Relaxed structures: YRu2GeC

One point defect at a time was put into YRu2GeC: Ru-on-Ge antisite; C interstitial. The perfect cell has 30 atoms. Its lattice was held, and the atoms relaxed.

A neutral Ru-on-Ge antisite in YRu2GeC (Cmcm), 30-atom cell, relaxed in r2SCAN:
30
Lattice="-5.7991 5.5431 0 -5.7991 -5.5431 0 -3.8661 0 7.2563" pbc="T T T"
Ru -5.811 -3.727 0.42
Ru -3.866 1.75 0.392
Ru -7.726 1.813 0.416
Ge -7.774 -2.942 1.815
Y -5.788 -0.495 1.816
Y -1.944 -0.495 1.812
Y -9.665 -0.424 1.814
Ru -9.665 2.535 1.814
Ge -5.758 2.601 1.813
Ru -5.806 -3.731 3.212
Ru -3.866 1.75 3.237
Ru -7.72 1.817 3.208
C -11.627 0.021 3.644
C -7.709 0.022 3.656
C -3.86 -0.048 3.651
Ru -11.619 -1.782 4.021
Ru -7.722 -1.787 4.021
Ru -9.651 3.669 3.986
Ge -9.676 -2.56 5.4
Ge -5.799 -2.547 5.442
Y -9.654 0.497 5.43
Y -5.799 0.491 5.442
Y -13.543 0.497 5.454
Ge -7.721 2.983 5.484
Ru -7.746 -1.875 6.899
Ru -11.577 -1.782 6.864
Ru -9.675 3.756 6.863
C -11.569 0.021 7.241
C -7.738 -0.048 7.233
C -3.889 0.022 7.229

A neutral Ru-on-Ge antisite in YRu2GeC (Cmcm), 30-atom cell, relaxed in PBEsol:
30
Lattice="-5.7533 5.5135 0 -5.7533 -5.5135 0 -3.8355 0 7.215" pbc="T T T"
Ru -5.766 -3.702 0.421
Ru -3.835 1.749 0.395
Ru -7.665 1.808 0.418
Ge -7.711 -2.922 1.805
Y -5.741 -0.496 1.807
Y -1.931 -0.496 1.801
Y -9.589 -0.42 1.804
Ru -9.589 2.533 1.804
Ge -5.713 2.591 1.803
Ru -5.76 -3.705 3.189
Ru -3.836 1.749 3.212
Ru -7.659 1.812 3.187
C -11.534 0.02 3.626
C -7.649 0.021 3.637
C -3.831 -0.045 3.633
Ru -11.527 -1.781 4.004
Ru -7.661 -1.785 4.004
Ru -9.575 3.645 3.969
Ge -9.599 -2.552 5.372
Ge -5.753 -2.54 5.411
Y -13.437 0.496 5.421
Y -9.577 0.496 5.402
Y -5.753 0.488 5.411
Ge -7.661 2.962 5.451
Ru -11.486 -1.781 6.819
Ru -9.599 3.728 6.819
Ru -7.685 -1.868 6.853
C -11.479 0.02 7.196
C -7.676 -0.045 7.19
C -3.857 0.021 7.186

A neutral C interstitial in YRu2GeC (Cmcm), 30-atom cell, relaxed in r2SCAN:
31
Lattice="-5.7991 5.5431 0 -5.7991 -5.5431 0 -3.8661 0 7.2563" pbc="T T T"
C -3.877 -0.021 0.039
Ru -5.79 -3.726 0.386
Ru -7.75 1.813 0.385
Ru -3.858 1.758 0.498
Y -1.92 -0.454 1.739
Ge -7.715 -2.944 1.823
Y -9.632 -0.475 1.785
Y -5.834 -0.475 1.813
Ge -9.669 2.575 1.775
Ge -5.814 2.579 1.765
Ru -5.768 -3.67 3.206
Ru -7.734 1.811 3.249
Ru -3.896 1.876 3.225
C -7.733 -0.017 3.639
C -11.413 0.119 3.607
C -4.052 0.127 3.637
C -7.731 3.838 3.884
Ru -11.627 -1.677 3.97
Ru -9.63 3.871 3.979
Ru -7.737 -1.786 4.055
Ge -9.679 -2.555 5.45
Ge -5.79 -2.561 5.443
Y -13.533 0.489 5.404
Y -9.666 0.515 5.468
Y -5.805 0.511 5.465
Ge -7.727 2.844 5.65
Ru -7.737 -1.789 6.847
Ru -11.585 -1.775 6.854
Ru -9.676 3.775 6.851
C -9.649 -5.51 7.232
C -11.603 0.025 7.235

A neutral C interstitial in YRu2GeC (Cmcm), 30-atom cell, relaxed in PBEsol:
31
Lattice="-5.7533 5.5135 0 -5.7533 -5.5135 0 -3.8355 0 7.215" pbc="T T T"
C -3.849 -0.021 0.037
Ru -5.744 -3.701 0.392
Ru -7.687 1.809 0.387
Ru -3.829 1.755 0.501
Y -1.905 -0.454 1.723
Ge -7.653 -2.921 1.812
Y -9.555 -0.471 1.778
Y -5.79 -0.473 1.803
Ge -9.59 2.57 1.768
Ge -5.77 2.572 1.761
Ru -5.722 -3.644 3.185
Ru -7.674 1.816 3.225
Ru -3.863 1.875 3.201
C -7.671 -0.013 3.617
C -11.316 0.116 3.594
C -4.027 0.127 3.621
C -7.67 3.832 3.843
Ru -7.675 -1.781 4.039
Ru -11.524 -1.679 3.958
Ru -9.566 3.843 3.964
Ge -5.74 -2.553 5.415
Ge -9.605 -2.547 5.423
Y -13.426 0.486 5.367
Y -9.592 0.51 5.441
Y -5.757 0.508 5.437
Ge -7.667 2.813 5.601
Ru -11.503 -1.775 6.812
Ru -7.676 -1.787 6.799
Ru -9.59 3.746 6.809
C -9.569 -5.482 7.19
C -11.515 0.024 7.193
